Relaxed structures: amorphous In6Ge5Se89

A learned potential made each cell by melting and quenching, and DFT then relaxed it at 0 K.

A cell of the glass, with its volume free (5 Ge, 6 In and 89 Se atoms), relaxed in r2SCAN+rVV10:
100
Lattice="14.495 0 0 0 14.495 0 0 0 14.495" pbc="T T T"
Se 3.039 11.537 0.103
Se 7.428 6.125 0.185
Ge 13.602 7.739 0.216
Se 6.971 10.006 0.152
Ge 11.365 1.893 0.389
Se 10.291 3.976 0.439
Se 13.762 2.147 0.513
Se 4.353 13.419 0.513
In 10.446 9.389 0.883
Se 13.789 5.607 1.289
Se 13.578 13.454 1.528
Se 2.441 2.782 1.587
Se 7.401 1.66 1.912
Se 12.788 8.997 2.02
Se 8.75 14.216 2.028
Se 4.229 8.168 2.108
Se 8.215 9.825 2.142
Se 5.867 12.68 2.179
Se 10.958 0.496 2.32
Se 6.659 6.29 2.271
Se 2.268 6.757 2.332
Se 5.387 4.275 2.553
Ge 3.055 4.597 2.995
Se 10.732 6.386 3.015
Se 0.941 13.162 3.131
Se 4.195 9.838 3.673
Se 9.952 2.974 4.029
Se 5.467 14.114 3.999
Se 9.118 5.227 4.298
Se 13.372 2.936 4.359
Se 0.995 2.055 4.61
Ge 11.793 7.476 4.844
Se 14.154 7.082 4.944
Se 11.224 9.768 4.892
Se 13.933 12.866 4.915
Se 7.466 7.899 4.996
Se 2.342 3.941 5.182
Se 14.181 10.656 5.604
Se 4.962 12.576 5.72
Se 2.564 12.962 5.816
Se 3.394 6.716 5.918
In 5.182 8.681 5.877
Se 7.887 11.593 5.949
Se 9.594 13.263 5.946
Se 6.506 4.219 5.983
Se 10.261 2.194 6.191
In 9.223 9.13 6.447
Se 2.01 10.761 6.382
Se 6.473 2.021 6.703
Se 12.501 3.1 6.698
Se 10.865 6.396 6.801
Se 4.15 1.625 7.198
Se 11.32 12.44 7.22
Ge 14.291 6.88 7.306
Se 13.346 0.862 7.438
Se 6.332 5.565 7.915
Se 0.478 4.639 7.986
Se 3.989 5.736 7.996
Se 4.778 10.089 7.98
Se 12.273 7.642 8.295
Se 1.513 8.217 8.298
In 7.186 10.941 8.511
Se 4.602 0.015 8.811
Se 0.503 1.09 8.986
Se 9.084 9.252 8.98
Se 9.747 0.6 9.336
Se 0.038 11.361 9.41
Se 10.655 12.959 9.475
Se 11.793 4.243 9.913
Se 0.066 9.107 9.98
Se 14.075 4.772 10.168
Se 5.706 7.534 10.514
Se 6.923 12.606 10.469
Se 9.026 5.945 10.559
In 11.647 1.762 10.709
Se 5.112 1.139 10.82
Se 8.047 3.831 10.813
Se 3.677 11.846 10.973
Se 13.997 0.732 11.11
Se 4.503 5.551 11.145
Se 1.391 12.382 11.051
Se 2.379 6.438 11.357
Se 8.69 11.638 11.714
Se 7.658 7.441 11.8
Se 3.207 0.764 12.114
Se 2.281 2.892 12.465
Se 12.274 7.692 12.745
Se 4.056 10.39 12.811
Se 10.477 0.804 12.942
In 8.69 2.912 13.171
Se 13.167 11.05 13.182
Se 2.334 6.672 13.756
Se 10.177 7.337 13.78
Se 7.865 12.084 13.849
Se 14.04 4.187 13.904
Se 10.989 11.535 13.891
Se 14.238 13.096 13.85
Se 1.155 8.707 13.956
Se 6.669 1.623 14.191
Se 3.637 3.673 14.199

A cell of the glass, with its volume free (5 Ge, 6 In and 89 Se atoms), relaxed in r2SCAN+rVV10:
100
Lattice="14.4685 0 0 0 14.4685 0 0 0 14.4685" pbc="T T T"
In 10.816 6.917 0.288
Se 9.773 10.496 0.35
Se 8.192 7.045 0.501
Se 11.069 4.356 0.787
Se 4.73 5.096 0.754
Se 4.792 10.201 0.933
Se 3.103 14.458 0.9
Se 9.364 0.087 1.345
Se 14.351 3.567 1.26
Se 2.697 9.463 1.631
Se 1.302 11.41 1.612
Se 5.38 0.629 1.728
Se 14.239 7.266 1.693
Se 12.297 8.565 1.693
Se 7.985 10.024 1.758
Se 12.318 12.523 2.039
Se 2.94 5.575 2.173
Se 6.277 4.12 2.294
Se 11.431 0.213 2.446
Se 1.888 3.488 2.515
Ge 8.032 5.804 2.476
Se 2.427 13.081 2.795
Se 10.063 4.544 2.893
Se 7.446 12.053 2.981
Se 14.367 1.07 3.939
Se 9.734 8.341 4.133
Se 12.829 11.695 4.192
Se 12.607 2.725 4.407
Se 7.672 7.214 4.387
Se 0.4 5.655 4.676
Se 4.805 0.708 4.795
Se 7.674 3.457 5.104
Se 7.464 11.138 5.154
Se 3.753 2.725 5.264
Se 4.854 6.087 5.307
Se 11.146 6.906 5.339
Se 1.89 11.245 5.291
Se 10.846 11.635 5.41
Se 0.101 7.769 5.575
Se 0.99 0.903 5.948
Se 8.448 1.376 5.892
Se 3.628 9.745 5.874
Se 13.505 4.09 6.005
Se 5.363 11.497 6.043
Ge 5.592 3.969 6.159
Se 10.911 13.717 6.554
Se 5.295 14.433 7.027
Se 4.986 7.475 7.224
Se 14.375 13.596 7.167
Se 1.706 7.166 7.271
Se 11.825 8.069 7.281
Se 1.754 12.175 7.468
Se 9.844 4.763 7.787
Se 7.246 7.952 7.82
In 9.809 2.201 7.984
Se 12.403 1.704 8.174
Se 3.349 14.334 8.151
Se 5.628 3.815 8.489
Se 13.075 10.932 8.534
In 7.555 5.547 8.725
Se 1.976 8.919 8.739
Se 7.795 13.615 8.857
Se 10.198 8.159 8.976
In 11.284 12.745 8.976
Se 13.5 5.451 9.147
Se 8.93 11.736 9.627
Se 2.481 3.408 9.844
Ge 13.075 3.271 9.854
Se 8.727 0.943 10.055
In 10.978 5.751 10.093
Se 0.647 2.056 10.421
Se 4.865 7.606 10.489
Se 0.487 8.48 10.543
Ge 14.199 10.722 10.61
Se 1.515 12.315 10.693
Se 4.021 0.538 10.981
Se 12.013 14.456 10.979
Se 8.123 5.557 11.351
Se 7.521 3.277 11.54
Se 11.404 3.49 11.504
Se 2.996 6.739 11.615
Se 3.354 4.431 11.822
Se 8.32 8.749 11.784
Se 5.109 13.098 11.807
Se 11.734 7.404 12.294
In 14.193 13.398 12.269
Se 6.037 7.979 12.575
Se 8.788 10.821 12.628
Se 13.062 11.032 12.646
Se 7.053 14.103 12.74
Se 13.591 5.993 12.856
Se 10.955 13.488 12.921
Se 3.76 1.65 13.081
Se 4.914 10.072 13.071
Se 9.766 0.976 13.673
Se 0.349 2.485 13.731
Se 0.554 7.481 13.941
Ge 5.938 1.339 14.015
Se 7.326 3.313 13.971
Se 0.289 0.202 14.456

A cell of the glass, with its volume free (5 Ge, 6 In and 89 Se atoms), relaxed in r2SCAN+rVV10:
100
Lattice="14.3787 0 0 0 14.3787 0 0 0 14.3787" pbc="T T T"
Se 8.402 4.891 0.122
Se 9.494 12.095 0.117
Se 2.99 9.448 0.238
Se 0.628 2.829 0.422
Se 13.525 12.534 0.6
Ge 11.56 11.168 0.898
Se 5.841 7.326 1.03
Se 8.001 0.672 1.156
Se 12.937 1.932 1.171
Se 6.031 1.955 1.184
Se 4.595 12.13 1.175
Se 0.925 9.861 1.383
Se 2.206 1.954 1.931
Se 3.897 6.607 1.998
Se 9.251 7.974 2.196
Se 9.592 2.141 2.282
Se 12.641 7.29 2.272
Se 8.524 4.166 2.364
Se 8.796 12.276 2.423
Se 7.108 8.659 2.662
Se 0.155 6.11 2.949
Se 4.663 4.507 2.994
Se 5.228 13.474 2.991
Se 10.797 10.973 3.156
Se 12.997 9.331 3.339
Se 2.608 3.571 3.604
In 1.968 10.509 3.673
Se 2.039 13.16 3.669
Se 14.044 13.24 3.732
Se 4.406 9.616 4.132
Se 6.199 1.825 4.246
Se 9.993 6.83 4.216
Se 12.931 3.427 4.287
Se 11.991 1.471 5.218
In 4.619 12.116 5.154
Se 7.858 2.855 5.413
In 0.296 6.994 5.44
Se 13.843 0.153 5.74
Se 8.415 7.54 5.773
Se 2.831 6.197 5.941
Se 0.939 9.59 5.939
Se 8.809 9.848 6.013
Se 7.118 12.798 6.101
Se 14.077 4.222 6.245
Se 4.246 0.64 6.438
Se 6.575 4.557 6.501
Se 12.318 7.804 6.464
In 3.483 8.882 6.632
Se 10.381 12.989 6.572
Se 12.476 12.087 7.122
Se 11.059 6.093 7.353
Se 6.254 0.08 7.561
Se 4.028 11.353 7.602
Se 5.788 7.98 7.695
In 6.691 10.537 7.662
Se 2.488 14.086 7.785
Se 12.538 4.285 7.976
Se 1.634 1.912 8.225
Se 2.743 5.523 8.215
Se 11.484 10.294 8.338
Se 10.399 1.573 8.578
Se 7.591 4.873 8.568
Se 9.563 13.722 8.637
Se 13.81 1.457 8.803
Se 2.228 7.627 9.199
Se 1.108 10.758 9.33
Se 6.906 3.053 9.914
Ge 13.238 10.226 9.936
In 4.724 8.114 10.12
Se 7.289 10.86 10.169
Ge 9.165 2.459 10.411
Se 10.44 4.475 10.619
Se 10.793 7.907 10.634
Se 4.117 14.254 10.625
Se 13.16 7.963 10.702
Se 5.115 10.523 11.009
Se 0.297 4.079 11.061
Se 13.805 1.919 11.175
Se 2.607 3.856 11.195
Se 1.844 13.928 11.165
Se 1.616 11.623 11.496
Se 7.78 13.905 11.465
Se 10.431 11.675 11.667
Se 12.811 11.815 11.671
Se 7.872 6.873 11.81
Se 5.599 6.403 11.924
Se 9.227 1.235 12.428
Ge 10.294 9.398 12.46
Se 11.471 3.969 12.704
Se 2.128 8.408 12.709
Ge 4.719 0.035 12.918
Se 8.119 8.837 13.229
Se 5.445 2.282 13.258
Se 6.612 13.027 13.343
Se 2.946 4.782 13.422
Se 1.254 6.369 13.502
Se 12.455 0.142 14.14
Se 10.578 5.636 14.069
Se 11.957 9.102 14.143
Se 3.038 13.407 14.316

A cell of the glass, with its volume free (5 Ge, 6 In and 89 Se atoms), relaxed in r2SCAN+rVV10:
100
Lattice="14.5583 0 0 0 14.5583 0 0 0 14.5583" pbc="T T T"
Se 3.331 12.766 0.44
Ge 4.248 5.497 0.482
Se 11.585 0.644 0.644
Se 0.627 1.502 0.61
Se 8.543 8.536 0.558
Se 0.97 8.437 0.827
Se 11.448 10.944 0.785
Se 6.455 4.615 0.885
Se 6.324 1.067 1.028
Se 7.121 13.405 0.989
Se 1.499 3.479 1.456
Se 11.935 7.594 1.839
Se 12.072 5.285 2.197
Se 10.561 1.922 2.364
Se 4.476 0.982 2.491
Se 9.732 8.199 2.49
Se 14.301 12.171 2.506
Se 3.356 6.344 2.553
Se 4.254 10.319 2.657
Se 6.769 5.536 3.037
Se 14.448 10.07 3.535
Se 10.316 11.938 3.933
Se 4.693 5 3.957
Se 5.615 8.936 4.032
Se 3.748 12.125 4.034
Se 1.232 0.562 4.06
Se 14.256 2.361 4.158
Se 11.2 0.854 4.332
Se 7.444 10.396 4.334
Se 5.064 1.975 4.475
Se 12.322 5.159 4.528
Se 14.401 13.309 4.658
Se 9.387 13.924 4.702
Se 10.057 4.581 5.101
In 1.673 11.055 5.229
Se 11.771 9.118 5.374
Se 2.685 8.357 5.475
Se 6.215 0.323 5.818
Se 11.666 11.405 5.834
Se 0.377 8.055 6.241
Se 9.953 8.309 6.641
Se 7.354 11.173 6.569
In 0.166 2.574 6.705
Se 10.335 2.992 6.772
Se 5.013 11.667 6.997
Se 2.537 5.32 7.072
Se 2.715 2.939 7.219
Se 6.969 1.854 7.402
Se 6.511 8.178 7.399
Se 2.492 0.046 7.489
Se 0.121 0.008 7.566
In 3.844 9.179 7.693
Se 13.361 4.417 7.891
Se 1.758 10.969 7.89
Se 6.359 5.968 7.99
Se 0.415 7.902 8.549
Se 11.39 14.417 8.544
Ge 0.734 5.54 8.578
Se 11.057 7.737 8.637
Se 10.301 4.231 8.809
Se 9.451 13.102 8.751
Se 13.183 10.77 9.112
Se 5.394 1.42 9.156
Se 5.451 12.467 9.277
In 2.647 12.951 9.495
Se 7.485 9.303 9.58
Se 4.049 3.221 9.748
Se 8.186 3.877 9.73
Se 11.18 9.644 9.942
Ge 12.597 12.9 9.955
Se 3.712 8.251 10.18
In 5.536 6.356 10.492
Se 0.023 14.205 10.491
Se 8.74 1.781 10.759
Se 1.424 5.012 10.825
In 5.184 10.351 10.936
Se 7.833 7.566 11.046
Se 9.174 13.301 11.058
Se 2.525 11.153 11.478
Se 5.229 4.142 11.724
Se 3.414 0.317 11.82
Se 14.033 4.255 11.876
Se 11.223 12.353 11.859
Se 11.058 6.46 12.022
Se 5.597 14.006 12.006
Ge 2.306 13.022 12.904
Se 0.036 13.575 12.907
Se 8.192 2.168 12.97
Se 13.154 6.105 13.051
Se 6.224 10.454 13.309
Se 1.792 7.319 13.477
Se 12.78 10.042 13.496
Se 9.565 5.668 13.661
Se 4.137 7.48 13.704
Se 9.994 3.36 13.892
Ge 5.518 12.593 13.996
Se 2.964 3.764 14.092
Se 13.103 2.1 14.185
Se 0.324 10.472 14.35
Se 9.336 10.796 14.497

A cell of the glass, with its volume free (5 Ge, 6 In and 89 Se atoms), relaxed in r2SCAN+rVV10:
100
Lattice="14.4669 0 0 0 14.4669 0 0 0 14.4669" pbc="T T T"
In 6.358 8.598 0.367
Ge 12.709 12.83 0.398
Se 13.62 2.177 0.453
Se 10.654 7.194 0.791
Se 10.469 13.576 0.829
Se 3.117 7.391 1.437
Se 8.105 10.258 1.5
Se 9.932 3.893 1.613
Se 8.41 2.2 1.806
Se 6.885 6.439 1.791
Se 14.166 8.135 1.814
Se 13.303 3.764 2.178
Se 14.022 12.993 2.391
Se 0.85 4.921 2.543
Se 2.411 1.621 2.775
In 9.009 8.033 2.757
Se 1.777 8.676 2.854
Se 5.163 11.924 3.273
Se 2.898 12.501 3.291
Se 11.318 9.573 3.402
Se 11.404 0.727 3.582
Se 12.87 7.887 3.761
Se 12.131 12.964 3.806
Se 4.747 8.641 4.035
Se 8.064 2.011 4.141
Se 2.028 3.602 4.08
Se 5.78 2.548 4.32
Ge 2.93 0.117 4.523
Se 12.723 1.937 5.074
Se 7.135 5.787 5.078
Se 8.768 7.445 5.318
Se 5.378 10.669 5.262
Se 8.672 13.041 5.297
Se 4.497 6.778 5.426
Se 5.039 0.658 5.563
Se 8.594 10.702 5.561
Se 1.893 6.874 5.779
Se 13.167 5.165 6
Se 10.775 10.069 6.21
Se 1.326 0.178 6.303
Se 1.52 10.647 6.387
Se 4.522 3.866 7.004
Se 11.589 1.845 7.112
Se 12.415 7.04 7.154
Se 7.722 13.905 7.248
Se 0.033 3.873 7.454
In 6.933 4.851 7.518
Ge 2.065 12.712 7.494
Ge 1.62 5.642 7.746
Se 6.159 8.892 7.729
Se 14.043 10.224 7.653
Se 4.472 12.691 7.663
Se 8.555 2.926 8.133
Se 10.434 6.308 8.229
Se 13.014 0.426 8.473
Se 3.957 8.66 8.609
Se 10.778 10.531 8.606
Se 9.579 14.086 8.682
Se 3.561 4.906 8.885
Se 7.11 10.553 9.133
Se 4.041 1.485 9.582
Se 0.596 6.837 9.608
Se 9.073 9.277 9.563
Se 0.966 12.833 9.639
Se 7.113 6.247 9.69
Se 7.053 2.301 9.815
Se 0.459 10.511 9.79
Se 4.805 13.763 9.769
Se 11.264 5.444 10.207
Se 12.078 0.985 10.488
Se 1.847 1.419 10.465
Se 9.231 12.672 10.534
Se 4.126 8.555 10.911
Ge 7.011 4.354 11.119
Se 1.237 5.131 11.074
Se 13.458 2.884 11.247
Se 11.514 7.6 11.323
Se 3.693 10.84 11.342
Se 5.002 5.171 12.148
Se 8.29 13.95 12.279
Se 11.181 10.723 12.537
Se 5.7 11.456 12.485
Se 8.617 3.79 12.721
Se 7.736 7.934 12.676
Se 0.665 8.33 12.662
In 2.646 0.96 12.946
Se 1.775 6.341 13.064
Se 12.972 7.35 13.09
Se 13.797 13.981 13.066
Se 12.335 3.309 13.218
Se 10.076 0.483 13.414
Se 5.159 0.52 13.524
Se 1.45 13.283 13.889
Se 2.302 3.332 14.047
In 9.594 9.28 13.951
Se 4.54 4.067 14.187
In 8.561 5.819 14.3
Se 12.768 10.537 14.285
Se 4.901 12.776 14.257
Se 3.88 9.09 14.437

A cell of the glass, with its volume free (5 Ge, 6 In and 89 Se atoms), relaxed in r2SCAN+rVV10:
100
Lattice="14.5007 0 0 0 14.5007 0 0 0 14.5007" pbc="T T T"
Ge 6.436 0.377 0.02
Se 0.308 4.165 0.116
Se 6.538 2.726 0.315
Se 4.113 14.474 0.495
Se 13.584 0.573 0.634
Se 13.824 9.896 0.725
Se 12.967 2.845 0.815
Se 9.559 6.84 0.947
Se 6.648 8.849 0.962
Se 2.845 8.778 1.595
Se 7.426 13.545 1.698
Se 0.246 11.864 1.752
Se 5.764 6.881 1.911
Se 11.816 9.636 1.874
Se 3.699 4.293 1.955
Se 11.459 5.972 1.963
Se 10.072 2.404 2.075
Ge 1.413 3.627 2.14
Se 4.142 10.577 2.245
Se 1.408 1.288 2.695
Se 10.603 12.945 2.716
Se 8.221 4.506 3.232
In 8.436 0.784 3.327
Se 12.068 7.841 3.334
Se 2.675 7.479 3.636
Se 11.668 2.526 3.821
Se 7.062 6.524 3.847
Se 4.753 13.465 3.799
Se 13.938 11.761 3.945
Se 6.672 2.85 3.988
Se 0.312 4.705 3.957
Se 12.426 13.611 3.962
Se 7.503 10.907 4.146
Se 2.591 12.603 4.267
Se 2.816 1.854 4.518
Se 9.682 11.51 4.501
Se 1.557 8.652 5.215
Se 6.304 12.63 5.339
Ge 1.15 3.205 5.613
Se 9.378 0.407 5.729
Se 10.334 2.578 5.762
Se 3.968 4.77 5.806
Se 5.275 8.494 5.926
Se 13.708 1.964 6.188
Se 1.77 13.652 6.24
Se 10.078 8.294 6.415
Se 13.167 6.317 6.5
In 6.998 2.687 6.679
Se 3.383 9.519 6.707
Se 10.846 6.119 6.855
Se 13.217 11.446 6.883
Se 7.424 5.361 7.149
Ge 5.229 6.358 7.085
Se 5.118 0.924 7.192
Se 2.241 4.32 7.392
Se 0.95 11.781 7.451
Se 6.842 10.923 8.069
Se 13.82 7.763 8.232
Se 8.96 1.957 8.3
Se 11.976 12.979 8.343
Se 13.396 1.951 8.502
Se 10.187 9.431 8.463
Se 7.764 13.072 8.599
Se 13.745 14.213 9.238
Se 5.968 14.456 9.164
Se 4.588 6.473 9.289
Se 8.017 9.433 9.422
In 6.848 5.151 9.839
Se 2.058 0.914 9.937
Se 3.458 12.255 9.914
Se 9.147 3.589 10.002
Se 13.547 6.347 10.095
Se 14.398 10.6 10.17
Se 5.468 3.064 10.847
Se 1.206 5.81 10.821
Se 3.304 8.922 11.06
Ge 2.015 10.923 11.241
Se 1.383 2.637 11.393
Se 12.454 3.382 11.472
Se 3.3 14.116 11.507
Se 10.981 10.711 11.6
Se 9.937 6.861 11.678
Se 12.989 9.533 11.746
In 7.781 2.277 11.889
Se 7.642 6.672 11.884
Se 1.901 7.486 12.304
Se 7.357 14.257 12.435
Se 11.121 14.291 12.58
Se 13.43 0.03 12.85
Se 11.247 4.546 12.933
Se 5.958 11.041 12.97
In 4.474 3.383 13.236
Se 2.576 1.561 13.302
Se 10.694 12.159 13.433
Se 5.284 8.861 13.475
Se 1.583 11.507 13.482
Se 9.152 3.636 13.688
Se 10.341 8.171 13.675
Se 3.412 5.468 14.386
In 3.966 11.92 14.421
